Relaxed point defects in ZnMg3S4 (Pmn21)

Each is one defect in a periodic cell, named by the atoms that it adds and removes. Nearby atoms may have rearranged, and its site needn't be the most stable one. Unless it was free, the lattice is the bulk crystal's, which may come from another functional.

P in place of one S atom (Mg24PS31Zn8, charge +1), relaxed in r2SCAN:
64
Lattice="7.9445 6.8781 -6.4143 7.9445 -6.8781 -6.4143 -7.9445 6.8781 -6.4143" pbc="T T T"
S 10.01 4.633 -16.779
S 5.997 4.718 -16.718
Mg 8.061 5.914 -16.051
Zn 3.981 5.708 -15.946
S 1.973 2.175 -13.764
S 6.057 2.284 -13.574
S 9.891 2.28 -13.556
S 3.892 5.639 -13.582
S 7.949 5.866 -13.619
S 1.935 9.16 -13.569
Mg 3.998 1.128 -12.893
Mg 1.86 4.412 -12.926
Mg 5.979 4.617 -12.867
Mg 3.949 7.968 -12.866
Zn 7.964 1.152 -12.819
Mg 11.929 1.158 -12.776
Mg 9.915 4.624 -12.83
Zn 0.039 8.024 -12.79
Mg 1.977 11.492 -12.82
P 0.084 1.736 -10.607
S 7.987 1.176 -10.473
S 1.194 3.68 -10.545
S 5.967 -2.249 -10.394
S 10.016 -2.224 -10.392
S 4.128 1.017 -10.425
S 5.943 4.602 -10.381
S 9.946 4.627 -10.378
S -2.26 4.656 -10.433
S 0.045 7.951 -10.444
S 3.95 7.952 -10.398
S 11.924 1.044 -10.327
Zn 4.045 -1.191 -9.633
Mg 7.983 -1.094 -9.613
Mg 6.03 2.27 -9.571
Mg 9.952 2.299 -9.609
Mg -2.1 2.399 -9.564
Mg -0.215 5.639 -9.645
Mg 7.978 5.775 -9.58
Mg -1.902 9.2 -9.606
Mg 1.972 9.167 -9.579
Zn 4.484 6.006 -9.399
Mg 2.24 1.874 -9.301
S 3.953 -1.142 -7.294
S 5.978 -4.613 -7.242
S 7.924 -1.072 -7.162
S -3.976 5.704 -7.248
S 3.992 5.718 -7.219
S 0.008 5.807 -7.219
S -1.956 2.274 -7.131
S 6.054 2.287 -7.123
S 7.929 5.837 -7.13
S 1.991 2.239 -6.972
Zn 7.973 -5.657 -6.476
Mg 5.924 -2.299 -6.457
Zn -0.038 1.164 -6.37
Mg -1.974 4.615 -6.416
Mg 1.961 4.618 -6.414
Mg 4.074 1.085 -6.329
Mg 5.994 4.603 -6.332
S -0.03 1.158 -4.045
S 4.047 1.113 -3.921
Mg 2.01 2.295 -3.355
Mg -1.998 2.327 -3.253
Zn 3.868 -1.091 -3.162

P in place of one S atom (Mg24PS31Zn8, charge +3), loosely relaxed in r2SCAN:
64
Lattice="7.9445 6.8781 -6.4143 7.9445 -6.8781 -6.4143 -7.9445 6.8781 -6.4143" pbc="T T T"
S 5.91 4.638 -16.785
S 9.936 4.671 -16.828
Mg 7.955 5.847 -16.096
Mg 1.959 4.518 -13.849
S 6.015 2.141 -13.692
S 7.965 5.849 -13.651
S 1.945 2.154 -13.628
S 1.944 9.113 -13.55
S 9.822 2.294 -13.533
Mg 6.17 4.425 -12.998
Mg 1.961 11.469 -12.855
Mg 3.986 1.059 -12.843
Zn 7.946 1.13 -12.808
Mg 11.898 1.256 -12.803
Mg 9.911 4.624 -12.812
S 3.925 5.567 -12.822
Zn 0.02 8.037 -12.816
Mg 3.952 8.104 -12.627
P 3.826 4.551 -10.905
S 8.001 1.144 -10.486
S 0.03 1.268 -10.481
S 5.951 4.35 -10.499
S 0.015 8.057 -10.472
S 5.904 -2.265 -10.377
S 4.046 0.936 -10.398
S -2.144 4.568 -10.383
S 9.869 4.613 -10.365
S 11.91 1.127 -10.339
S 9.988 -2.313 -10.151
Zn 11.927 -1.099 -10.237
S 3.946 8.23 -10.205
Mg -2.028 9.164 -9.722
Zn 3.955 -1.259 -9.592
Mg 7.841 -1.07 -9.623
Mg 2.099 1.978 -9.556
Mg 5.997 2.059 -9.554
Mg -1.971 2.286 -9.564
Mg 9.91 2.307 -9.571
Mg 7.904 5.817 -9.599
Mg 1.884 9.306 -9.534
Mg -0.615 6.058 -9.382
Zn 3.784 6.19 -9.31
S 3.966 -1.211 -7.268
S -3.977 5.664 -7.287
S 7.934 -1.053 -7.173
S 1.939 2.276 -7.165
S 7.912 5.814 -7.18
S 6.038 -4.602 -7.11
S -1.971 2.215 -7.139
S 6.014 2.247 -7.14
S -0.004 5.755 -7.106
S 3.92 5.757 -7.082
Zn 7.934 -5.734 -6.405
Mg 5.968 -2.276 -6.409
Mg 3.98 1.063 -6.447
Zn -0.032 1.156 -6.417
Mg -2.027 4.54 -6.384
Mg 5.99 4.571 -6.439
Mg 1.93 4.545 -6.323
S -0.05 1.167 -4.084
S 3.999 0.989 -4.016
Zn 3.86 -1.214 -3.198
Mg 2.011 2.072 -3.24
Mg -1.917 2.37 -3.11

P in place of one S atom (Mg24PS31Zn8, charge +2, atomic moments summing to 0.5 μB), relaxed in r2SCAN:
64
Lattice="7.9445 6.8781 -6.4143 7.9445 -6.8781 -6.4143 -7.9445 6.8781 -6.4143" pbc="T T T"
S 5.895 4.645 -16.884
S 9.997 4.645 -16.883
Mg 7.945 5.747 -16.096
Zn 4.028 5.713 -15.995
S 10.009 2.45 -13.681
S 5.881 2.45 -13.682
S 3.991 5.777 -13.675
Zn 7.944 1.572 -13.576
S 1.923 2.208 -13.566
S 7.945 5.877 -13.638
S 1.909 9.141 -13.647
Mg 3.987 8.051 -12.867
Mg 1.994 11.504 -12.915
Zn 0 1.128 -12.762
Mg 3.967 1.104 -12.845
Mg 11.923 1.104 -12.845
Mg 2.118 4.509 -12.841
Mg 5.982 4.734 -12.811
Mg 9.909 4.734 -12.81
Zn 0 8.159 -12.764
P 7.945 -0.352 -12.359
Mg 0.001 5.74 -10.643
S 7.946 0.736 -10.52
S 3.962 1.029 -10.403
S 11.929 1.029 -10.403
S 0.001 1.171 -10.44
S -2.08 4.572 -10.389
S 2.082 4.572 -10.39
S 5.923 4.563 -10.37
S 9.966 4.563 -10.369
S 3.976 7.884 -10.426
S 0.001 8.128 -10.366
S 5.868 -2.361 -10.167
S 10.024 -2.361 -10.167
Mg 5.904 2.229 -9.685
Mg 9.987 2.229 -9.684
Mg -2.096 9.228 -9.719
Mg 2.098 9.228 -9.718
Zn 3.919 -1.164 -9.581
Mg -1.987 2.265 -9.608
Mg 1.989 2.266 -9.608
Zn -3.972 5.688 -9.619
Zn 3.973 5.688 -9.618
Mg 7.945 5.743 -9.631
Mg 7.946 -1.421 -9.31
S 3.955 -1.102 -7.261
S -3.877 5.705 -7.267
S 3.878 5.705 -7.266
S 6.023 -4.67 -7.152
S 6.036 2.264 -7.234
S 7.946 5.826 -7.199
S -1.903 2.352 -7.148
S 1.905 2.351 -7.148
S 7.946 -1.092 -6.87
Mg 3.959 1.172 -6.453
Mg 5.953 4.627 -6.502
Mg 5.828 -2.368 -6.426
Zn 0 1.188 -6.403
Mg -2.065 4.551 -6.16
Mg 2.065 4.551 -6.16
S 0.001 1.138 -4.068
S 3.969 1.006 -4.012
Mg -2.004 2.146 -3.168
Mg 2.006 2.147 -3.168

P in place of one S atom (Mg60PS79Zn20, charge -1), relaxed in r2SCAN:
160
Lattice="-15.8891 0 0 -7.9445 -6.8781 12.8285 -7.9445 13.7562 6.4143" pbc="T T T"
S -15.896 1.125 2.355
S -3.965 1.077 2.449
S -7.953 1.181 2.359
S -11.908 1.02 2.453
S -17.959 4.627 2.46
P -13.87 4.591 2.483
S -9.943 4.633 2.464
S -5.914 4.617 2.454
Zn -11.911 -1.175 3.216
Mg -15.889 -1.135 3.204
Mg -7.95 -1.106 3.187
Zn -3.968 -1.145 3.199
Mg -17.852 2.297 3.193
Mg -13.895 2.282 3.216
Mg -9.966 2.309 3.191
Mg -5.953 2.288 3.198
Zn -12.007 5.67 3.182
Zn -3.985 5.723 3.213
Mg -15.872 5.763 3.203
Mg -7.943 5.778 3.203
S -3.97 -1.178 5.548
S -11.914 -1.197 5.568
S -7.947 -1.072 5.642
S -19.867 5.707 5.566
S -11.873 5.735 5.584
S -15.892 -1.089 5.661
S -13.953 2.211 5.699
S -17.816 2.261 5.655
S -9.877 2.263 5.655
S -6.009 2.263 5.653
S -15.927 5.844 5.688
S -7.931 5.819 5.663
S -21.895 9.151 5.663
S -17.836 9.162 5.662
S -13.959 9.153 5.658
S -9.866 9.157 5.663
Mg -13.902 4.6 6.283
Mg -17.872 -2.297 6.408
Mg -13.911 -2.291 6.422
Mg -9.919 -2.296 6.408
Mg -5.965 -2.283 6.395
Mg -19.855 1.113 6.39
Zn -15.89 1.137 6.429
Mg -11.907 1.099 6.41
Zn -7.948 1.155 6.405
Mg -17.87 4.593 6.414
Mg -9.92 4.601 6.411
Mg -5.965 4.594 6.416
Mg -19.86 7.991 6.408
Mg -11.913 7.997 6.401
Zn -7.941 8.038 6.422
Zn -15.898 8.053 6.425
Mg -21.854 11.483 6.415
Mg -17.877 11.49 6.413
Mg -13.913 11.479 6.404
Mg -9.914 11.483 6.412
S -21.794 -2.263 8.84
S -19.864 1.066 8.842
S -15.898 1.161 8.779
S -7.943 1.175 8.752
S -13.849 4.604 8.797
S -23.83 8.042 8.774
S -15.889 8.056 8.776
S -17.925 -2.274 8.855
S -13.852 -2.272 8.875
S -9.987 -2.276 8.857
S -11.909 1.051 8.867
S -21.795 4.603 8.872
S -17.931 4.602 8.873
S -9.978 4.606 8.872
S -19.862 7.928 8.866
S -11.916 7.944 8.864
S -21.792 11.469 8.87
S -17.921 11.473 8.867
S -13.851 11.5 8.861
S -9.988 11.479 8.866
Mg -21.839 -4.594 9.592
Mg -17.89 -4.597 9.626
Mg -13.897 -4.601 9.631
Mg -9.931 -4.599 9.628
Zn -19.86 -1.157 9.618
Zn -11.912 -1.167 9.639
Mg -15.895 -1.121 9.622
Mg -7.945 -1.115 9.591
Mg -21.839 2.268 9.625
Mg -17.89 2.271 9.625
Mg -13.893 2.289 9.586
Mg -9.936 2.275 9.62
Zn -19.86 5.704 9.636
Zn -11.936 5.706 9.593
Mg -23.834 5.754 9.616
Mg -15.871 5.75 9.573
Mg -21.837 9.147 9.628
Mg -17.884 9.148 9.619
Mg -13.892 9.164 9.606
Mg -9.939 9.151 9.614
S -19.865 -1.173 11.94
S -21.907 -4.618 12.021
S -11.914 -1.182 11.982
S -23.843 -1.062 12.022
S -19.863 5.696 11.985
S -11.92 5.695 11.953
S -15.888 5.805 12.041
S -17.837 -4.605 12.077
S -13.959 -4.612 12.084
S -9.872 -4.608 12.077
S -15.896 -1.075 12.071
S -21.9 2.253 12.075
S -17.831 2.254 12.075
S -13.956 2.26 12.052
S -9.881 2.261 12.071
S -23.831 5.799 12.073
S -25.765 9.128 12.068
S -21.9 9.13 12.083
S -17.826 9.129 12.071
S -13.956 9.14 12.059
Mg -11.909 -5.754 12.824
Zn -23.809 -5.705 12.845
Mg -19.89 -5.742 12.836
Zn -15.908 -5.706 12.843
Mg -13.915 -2.277 12.833
Mg -9.9 -2.271 12.843
Zn -23.835 1.128 12.841
Zn -15.89 1.147 12.823
Mg -11.919 1.109 12.814
Mg -25.819 4.587 12.819
Mg -21.854 4.575 12.838
Mg -17.861 4.584 12.82
Mg -13.913 4.588 12.807
Zn -23.835 8.017 12.838
Mg -19.861 7.981 12.83
Zn -15.887 8.02 12.82
Mg -11.92 7.979 12.8
Mg -21.862 -2.282 12.88
Mg -17.895 -2.27 12.855
Mg -19.868 1.086 12.852
S -23.86 1.206 15.181
S -15.874 1.188 15.175
S -15.892 8.047 15.164
S -23.835 8.05 15.187
S -19.825 1.093 15.292
S -11.924 1.074 15.274
S -25.88 4.629 15.274
S -21.794 4.612 15.291
S -17.914 4.631 15.275
S -13.85 4.619 15.263
S -27.802 7.944 15.252
S -19.861 7.944 15.283
Mg -25.836 2.296 16.032
Mg -21.83 2.252 16.02
Mg -17.871 2.295 16.033
Mg -13.891 2.292 16.036
Zn -27.812 5.732 16.037
Zn -19.858 5.715 16.042
Mg -23.834 5.761 16.029
Mg -15.88 5.772 16.031
S -27.811 5.721 18.385
S -19.857 5.711 18.393
S -23.839 5.824 18.486
S -15.885 5.819 18.481

P in place of one S atom (Mg60PS79Zn20, atomic moments summing to 0.5 μB), relaxed in r2SCAN:
160
Lattice="-15.8891 0 0 -7.9445 -6.8781 12.8285 -7.9445 13.7562 6.4143" pbc="T T T"
S -11.88 1.013 2.449
S -15.906 1.126 2.371
S -7.938 1.173 2.365
S -17.969 4.604 2.436
S -3.974 1.059 2.455
S -9.943 4.62 2.468
S -5.909 4.614 2.457
P -13.783 4.578 2.564
Mg -15.959 5.821 3.098
Mg -15.9 -1.152 3.214
Zn -11.901 -1.196 3.222
Zn -3.974 -1.161 3.225
Mg -7.944 -1.113 3.204
Mg -13.877 2.165 3.227
Mg -17.88 2.274 3.213
Mg -9.936 2.289 3.209
Mg -5.946 2.284 3.212
Zn -11.893 5.726 3.233
Zn -3.991 5.726 3.221
Mg -7.928 5.778 3.212
S -11.918 -1.183 5.569
S -3.972 -1.173 5.575
S -19.85 5.707 5.568
S -11.885 5.721 5.597
S -15.865 5.809 5.584
S -15.892 -1.078 5.667
S -7.946 -1.066 5.661
S -13.956 2.242 5.684
S -17.813 2.256 5.667
S -9.878 2.268 5.666
S -6.009 2.265 5.666
S -7.925 5.823 5.665
S -21.896 9.143 5.664
S -17.818 9.14 5.66
S -13.947 9.144 5.662
S -9.862 9.153 5.671
Mg -17.872 -2.285 6.431
Mg -13.911 -2.288 6.425
Mg -9.922 -2.289 6.414
Mg -5.968 -2.28 6.422
Mg -19.859 1.115 6.415
Zn -15.889 1.14 6.438
Mg -11.908 1.106 6.412
Zn -7.945 1.159 6.417
Mg -17.843 4.596 6.391
Mg -13.889 4.593 6.39
Mg -9.901 4.6 6.421
Mg -5.955 4.596 6.419
Mg -19.858 7.993 6.413
Zn -15.878 8.022 6.404
Mg -11.903 8.005 6.418
Zn -7.936 8.039 6.44
Mg -21.853 11.47 6.425
Mg -17.865 11.473 6.418
Mg -13.913 11.475 6.416
Mg -9.915 11.48 6.424
S -15.895 1.17 8.784
S -7.948 1.185 8.767
S -15.88 8.034 8.756
S -23.831 8.051 8.788
S -21.811 -2.26 8.883
S -17.946 -2.26 8.889
S -13.856 -2.267 8.876
S -9.997 -2.269 8.868
S -19.862 1.057 8.874
S -11.915 1.062 8.864
S -21.787 4.614 8.872
S -17.92 4.617 8.851
S -13.849 4.613 8.852
S -9.979 4.616 8.873
S -19.856 7.935 8.866
S -11.918 7.947 8.871
S -21.792 11.477 8.88
S -17.912 11.466 8.872
S -13.851 11.492 8.871
S -9.995 11.476 8.876
Mg -21.844 -4.59 9.639
Mg -17.883 -4.595 9.63
Mg -13.893 -4.597 9.628
Mg -9.945 -4.6 9.623
Zn -11.926 -1.156 9.631
Mg -15.896 -1.116 9.621
Mg -7.967 -1.101 9.597
Mg -21.837 2.284 9.619
Mg -17.886 2.287 9.621
Mg -13.895 2.284 9.611
Mg -9.945 2.287 9.617
Zn -19.851 5.715 9.633
Zn -11.919 5.722 9.622
Mg -23.829 5.761 9.62
Mg -15.881 5.756 9.615
Mg -21.832 9.148 9.631
Mg -17.872 9.14 9.621
Mg -13.897 9.16 9.622
Mg -9.941 9.152 9.636
Zn -19.88 -1.158 9.66
S -19.891 -1.175 12.02
S -11.947 -1.164 11.977
S -19.856 5.702 11.982
S -11.925 5.71 11.974
S -21.915 -4.605 12.108
S -17.823 -4.609 12.083
S -13.957 -4.614 12.082
S -9.876 -4.616 12.077
S -15.904 -1.058 12.071
S -23.901 -1.019 12.055
S -21.897 2.266 12.07
S -17.822 2.262 12.072
S -13.965 2.269 12.066
S -9.897 2.284 12.067
S -23.83 5.812 12.075
S -15.889 5.811 12.069
S -25.765 9.141 12.09
S -21.9 9.138 12.084
S -17.817 9.137 12.075
S -13.963 9.146 12.078
Mg -19.857 -5.766 12.831
Mg -11.918 -5.765 12.83
Zn -15.89 -5.723 12.845
Mg -13.932 -2.281 12.833
Mg -9.964 -2.285 12.817
Mg -21.949 -2.246 12.767
Mg -11.928 1.123 12.82
Zn -23.847 1.206 12.831
Zn -15.891 1.159 12.842
Mg -25.818 4.61 12.828
Mg -21.851 4.596 12.834
Mg -17.864 4.592 12.832
Mg -13.913 4.596 12.829
Zn -23.832 8.031 12.847
Mg -19.858 7.99 12.825
Zn -15.888 8.029 12.842
Mg -11.924 7.995 12.826
Zn -23.845 -5.739 12.858
Mg -17.871 -2.28 12.852
Mg -19.86 1.126 12.851
S -23.844 1.24 15.172
S -15.878 1.185 15.193
S -23.833 8.052 15.196
S -15.887 8.059 15.193
S -19.83 1.091 15.295
S -11.916 1.068 15.277
S -25.882 4.636 15.281
S -21.788 4.624 15.285
S -17.92 4.628 15.284
S -13.85 4.62 15.282
S -19.864 7.94 15.279
S -27.813 7.955 15.285
Mg -25.845 2.311 16.038
Mg -21.816 2.288 16.037
Mg -17.866 2.302 16.046
Mg -13.888 2.292 16.039
Zn -27.813 5.733 16.047
Mg -23.83 5.763 16.033
Mg -15.885 5.772 16.03
Zn -19.856 5.721 16.052
S -27.809 5.705 18.395
S -19.858 5.704 18.402
S -23.835 5.815 18.487
S -15.88 5.809 18.482
